Relaxed surfaces of ThAgSbO (P4/nmm)

Miller indices refer to the conventional cell with roughly a = 4.2 Å, c = 9.7 Å. A slab's termination, or an adsorbate's site, needn't be the most stable one. Unless it was free, the lattice is the bulk crystal's, which may come from another functional.

A (102) slab (8 Ag, 8 O, 8 Sb and 8 Th atoms), relaxed in r2SCAN:
32
Lattice="4.1383 0 0 0 12.6752 0 0 0 26.5899" pbc="T T F"
Sb 3.104 2.741 7.745
O 3.104 11.92 8.081
Ag 3.104 5.58 8.171
Th 1.035 0.372 8.795
Sb 1.035 7.309 8.879
Th 3.104 9.834 8.89
Ag 1.035 4.022 9.132
O 1.035 10.689 9.553
Ag 3.104 2.887 10.68
O 3.104 9.369 11.138
Sb 3.104 0.14 11.309
Th 3.104 7.013 11.632
Sb 1.035 4.498 12.002
Th 1.035 10.331 12.067
Ag 1.035 1.714 12.482
O 1.035 7.974 12.552
O 3.104 6.568 14.038
Ag 3.104 0.153 14.107
Th 3.104 4.211 14.523
Sb 3.104 10.044 14.588
Th 1.035 7.528 14.958
Sb 1.035 1.727 15.281
O 1.035 5.172 15.452
Ag 1.035 11.654 15.91
O 3.104 3.852 17.037
Ag 3.104 10.52 17.458
Th 1.035 4.707 17.7
Sb 3.104 7.233 17.711
Th 3.104 1.495 17.795
Ag 1.035 8.961 18.419
O 1.035 2.622 18.509
Sb 1.035 11.801 18.845

A (112) slab (10 Ag, 10 O, 10 Sb and 10 Th atoms), relaxed in r2SCAN:
40
Lattice="5.8525 0 0 0 11.2432 0 0 0 26.7717" pbc="T T F"
Sb 2.926 6.731 7.945
Th 0 0.301 8.231
Sb 2.926 1.799 8.194
Ag 1.552 4.324 8.48
Ag 4.301 4.324 8.48
O 1.303 9.792 8.573
O 4.549 9.792 8.573
Th 0 7.852 9.008
Th 2.926 9.958 10.183
Ag 1.512 2.505 10.732
Ag 4.341 2.505 10.732
Sb 0 5.002 10.668
O 1.441 8.187 10.93
O 4.412 8.187 10.93
Sb 0 0.172 11.231
Th 2.926 6.343 11.433
Th 0 8.519 12.834
Sb 2.926 3.496 13.103
Ag 1.517 1.052 13.386
Ag 4.336 1.052 13.386
O 1.454 6.674 13.386
O 4.398 6.674 13.386
Sb 2.926 9.851 13.668
Th 0 4.828 13.938
Th 2.926 7.004 15.339
Sb 0 1.932 15.54
O 1.441 5.16 15.842
O 4.412 5.16 15.842
Ag 1.512 10.842 16.04
Ag 4.341 10.842 16.04
Sb 0 8.345 16.103
Th 2.926 3.39 16.588
Th 0 5.495 17.764
O 1.303 3.555 18.199
O 4.549 3.555 18.199
Ag 1.552 9.023 18.292
Ag 4.301 9.023 18.292
Th 0 1.803 18.541
Sb 2.926 0.305 18.577
Sb 2.926 6.616 18.827

A (111) slab (8 Ag, 8 O, 8 Sb and 8 Th atoms), relaxed in r2SCAN:
32
Lattice="5.8525 0 0 2.9262 10.036 0 0 0 26.8163" pbc="T T F"
Sb 5.821 1.287 8.188
Ag 6.919 3.716 8.344
Th 5.839 10.031 8.577
Sb 2.985 5.3 9.442
O 4.558 8.396 9.381
O 7.166 8.421 9.378
Ag 4.633 3.005 10.175
Th 5.882 6.699 10.274
Ag 1.859 3.114 10.891
Th 2.939 9.053 10.88
Sb 2.943 0.64 11.512
O 4.401 7.452 12.034
O 7.294 7.458 12.039
Sb 5.834 4.331 12.556
Th 2.926 5.828 12.99
Ag 4.436 2.075 13.324
Ag 1.417 1.989 13.493
Th 5.853 8.271 13.826
Sb 2.945 9.768 14.261
O 4.378 6.647 14.782
O 7.337 6.642 14.778
Sb 2.909 3.424 15.304
Ag 3.993 0.949 15.925
Th 5.84 5.046 15.936
Th 2.897 7.4 16.542
Ag 1.22 1.058 16.641
O 4.22 5.704 17.435
O 7.465 5.678 17.438
Sb 5.793 8.799 17.374
Th 2.939 4.068 18.239
Ag 4.786 0.347 18.472
Sb 5.884 2.776 18.628

A (103) slab (10 Ag, 10 O, 10 Sb and 10 Th atoms), relaxed in r2SCAN:
40
Lattice="4.1383 0 0 0 15.6936 0 0 0 27.0115" pbc="T T F"
Sb 1.035 10.125 7.955
Ag 1.035 7.468 8.083
O 3.104 14.781 8.062
Sb 3.104 2.59 8.369
Th 3.104 12.545 8.45
Th 1.035 0.025 8.957
Ag 3.104 5.318 9.103
O 1.035 13.281 9.248
Ag 1.035 3.583 10.018
Sb 1.035 6.583 10.608
Th 3.104 9.246 10.576
O 3.104 11.664 10.577
Ag 3.104 2.127 11.28
Sb 3.104 15.009 11.383
Th 1.035 12.413 11.639
O 1.035 10.01 11.676
Ag 1.035 0.567 12.876
O 3.104 8.339 12.885
Sb 1.035 3.363 12.95
Th 3.104 5.924 13.099
Th 1.035 9.094 13.912
O 1.035 6.679 14.127
Sb 3.104 11.656 14.061
Ag 3.104 14.452 14.135
O 3.104 5.009 15.335
Th 3.104 2.605 15.373
Sb 1.035 0.009 15.629
Ag 1.035 12.891 15.731
O 1.035 3.354 16.435
Th 1.035 5.772 16.436
Sb 3.104 8.436 16.404
Ag 3.104 11.436 16.993
O 3.104 1.737 17.764
Ag 1.035 9.7 17.908
Th 3.104 14.993 18.055
Th 1.035 2.474 18.562
Sb 1.035 12.428 18.642
O 1.035 0.238 18.95
Ag 3.104 7.55 18.928
Sb 3.104 4.894 19.057
